Relaxed surfaces of SrNi4O8 (R-3m)

Miller indices refer to the conventional cell with roughly a = 5.7 Å, c = 17.9 Å. A slab's termination, or an adsorbate's site, needn't be the most stable one. Unless it was free, the lattice is the bulk crystal's, which may come from another functional.

A (01-15) slab (32 Ni, 64 O and 8 Sr atoms, net moment 4 μB), relaxed in r2SCAN+U with the first 40 atoms held:
104
Lattice="5.6672 0 0 0 20.2576 0 0 0 26.9778" pbc="T T F"
O 0 4.342 11.664
O 2.834 14.471 11.664
O 2.834 4.282 11.755
O 0 14.411 11.755
Sr 2.834 0.44 12.042
Ni 1.417 5.504 12.042
Ni 4.25 5.504 12.042
Sr 0 10.569 12.042
Ni 1.417 15.633 12.042
Ni 4.25 15.633 12.042
O 0 6.727 12.329
O 2.834 16.856 12.329
O 2.834 6.666 12.419
O 0 16.795 12.419
O 1.505 2.237 13.202
O 4.162 2.237 13.202
O 1.328 12.365 13.202
O 4.339 12.365 13.202
Ni 0 3.522 13.489
Ni 2.834 3.522 13.489
Ni 0 13.651 13.489
Ni 2.834 13.651 13.489
O 1.505 4.808 13.776
O 4.162 4.808 13.776
O 1.328 14.937 13.776
O 4.339 14.937 13.776
O 0 0.318 14.649
O 2.834 0.379 14.559
O 2.834 10.447 14.649
O 0 10.508 14.559
Ni 1.417 1.541 14.936
Ni 4.25 1.541 14.936
Sr 2.834 6.605 14.936
Ni 1.417 11.67 14.936
Ni 4.25 11.67 14.936
Sr 0 16.734 14.936
O 2.834 2.763 15.223
O 0 12.892 15.223
O 0 2.703 15.314
O 2.834 12.831 15.314
O 2.206 13.853 7.128
O 3.461 13.853 7.128
Ni 0 1.893 8.037
O 1.358 3.091 8.146
O 4.309 3.091 8.146
Ni 2.834 2.309 8.79
Sr 0 4.894 8.898
O 2.834 18.284 8.934
O 0 8.398 9.038
O 0 18.277 8.977
O 2.834 8.429 9.097
O 0 0.436 9.163
Ni 1.421 19.501 9.162
Ni 4.246 19.501 9.162
O 2.834 0.497 9.347
Ni 1.42 9.646 9.355
Ni 4.247 9.646 9.355
O 0 10.848 9.544
O 2.834 10.875 9.516
Sr 2.834 13.234 9.587
O 1.374 6.308 10.346
O 4.294 6.308 10.346
O 1.468 16.33 10.334
O 4.199 16.33 10.334
Ni 2.834 17.579 10.635
Ni 0 7.572 10.7
Ni 2.834 7.599 10.748
Ni 0 17.608 10.685
O 1.502 18.808 11.048
O 4.165 18.808 11.048
O 1.331 8.748 11.175
O 4.336 8.748 11.175
O 1.503 8.426 15.803
O 4.164 8.426 15.803
O 1.331 18.623 15.93
O 4.336 18.623 15.93
Ni 0 9.574 16.229
Ni 2.834 9.602 16.278
Ni 2.834 19.823 16.292
Ni 0 19.852 16.343
O 1.366 0.843 16.644
O 4.302 0.843 16.644
O 1.46 10.866 16.632
O 4.207 10.866 16.632
Sr 0 3.94 17.391
O 2.834 6.326 17.434
O 0 6.299 17.462
Ni 1.414 7.527 17.623
Ni 4.254 7.527 17.623
O 0 16.677 17.631
O 2.834 16.738 17.815
Ni 1.412 17.93 17.816
Ni 4.255 17.93 17.816
O 0 8.744 17.881
O 2.834 8.776 17.94
O 0 19.147 18.043
O 2.834 19.154 18.001
Sr 2.834 12.279 18.08
Ni 0 14.865 18.188
O 1.476 14.083 18.832
O 4.191 14.083 18.832
Ni 2.834 15.281 18.94
O 0.627 3.32 19.85
O 5.04 3.32 19.85

A (10-14) slab (32 Ni, 64 O and 8 Sr atoms), relaxed in r2SCAN+U with the first 44 atoms held:
104
Lattice="10.5177 0 0 -4.4105 9.5483 0 0 0 27.7589" pbc="T T F"
Ni 4.919 0.217 11.45
Sr 1.187 2.604 11.45
Ni 6.446 2.604 11.45
Ni 7.973 4.991 11.45
Ni -1.018 7.379 11.45
Sr 4.241 7.379 11.45
O 4.887 3.602 11.849
O -2.577 8.376 11.849
O 3.275 1.269 11.89
O 6.329 6.043 11.89
O 5.752 1.472 12.767
O 7.183 3.709 12.767
O -1.712 6.246 12.767
O -0.281 8.484 12.767
Ni 2.629 0 13.104
Ni 4.156 2.387 13.104
Ni 5.682 4.775 13.104
Ni -3.308 7.162 13.104
O 1.128 1.065 13.441
O 2.56 3.303 13.441
O 4.182 5.84 13.441
O 5.613 8.077 13.441
O 5.036 3.506 14.318
O -2.428 8.28 14.318
O 3.424 1.173 14.359
O 6.478 5.947 14.359
Ni 1.865 2.17 14.758
Sr 7.124 2.17 14.758
Ni 3.392 4.558 14.758
Sr -0.34 6.945 14.758
Ni 4.919 6.945 14.758
Ni -4.072 9.332 14.758
O 9.212 0.835 15.199
O 0.307 3.168 15.158
O 1.748 5.609 15.199
O 3.36 7.942 15.158
O 1.171 1.038 16.076
O 2.603 3.276 16.076
O 4.225 5.812 16.076
O 5.656 8.05 16.076
Ni -0.425 1.953 16.413
Ni 1.102 4.341 16.413
Ni 2.629 6.728 16.413
Ni 4.156 9.115 16.413
O 0.972 1.33 7.138
O 4.016 6.101 7.135
O 1.003 0.007 7.817
O 4.058 4.781 7.818
Ni 0.498 2.824 8.214
Ni 3.549 7.599 8.214
Ni 9.732 0.535 8.327
Sr 5.796 3.107 8.316
Ni 2.269 5.308 8.327
Sr -1.668 7.882 8.316
O 7.917 1.65 8.513
O 0.453 6.424 8.513
O -1.108 4.02 8.55
O 1.946 8.794 8.551
O 1.27 4.117 9.414
O 4.323 8.891 9.413
O -0.259 1.788 9.662
O 2.795 6.562 9.662
Ni 7.217 0.399 9.751
Ni 8.731 2.792 9.8
Ni -0.248 5.174 9.751
Ni 1.267 7.566 9.801
O 5.702 1.508 10.107
O 7.127 3.746 10.126
O -1.762 6.282 10.107
O -0.337 8.52 10.126
O 7.98 1.59 11.046
O -0.909 3.939 10.989
O 0.516 6.364 11.046
O 2.145 8.713 10.989
O 7.03 0.563 16.733
O 8.543 2.931 16.74
O -0.434 5.337 16.733
O 1.079 7.705 16.74
O 9.388 0.722 17.645
O 0.419 3.095 17.624
O 1.924 5.496 17.645
O 3.473 7.869 17.624
Ni 7.799 1.734 18.003
Ni -1.277 4.177 18.01
Ni 0.335 6.508 18.002
Ni 1.777 8.951 18.009
Sr 2.438 1.812 18.063
O 6.273 2.709 18.079
Sr 5.492 6.586 18.063
O -1.191 7.482 18.079
O 4.397 0.553 18.452
O 7.451 5.328 18.453
O 7.028 0.558 19.235
O 8.536 2.929 19.238
O -0.436 5.332 19.236
O 1.072 7.703 19.238
Ni 5.476 1.672 19.478
Ni 6.878 3.874 19.468
Ni -1.987 6.446 19.479
Ni -0.586 8.648 19.467
O 4.293 3.175 19.958
O 5.012 4.31 19.953
O -3.17 7.949 19.958
O -2.452 9.084 19.953
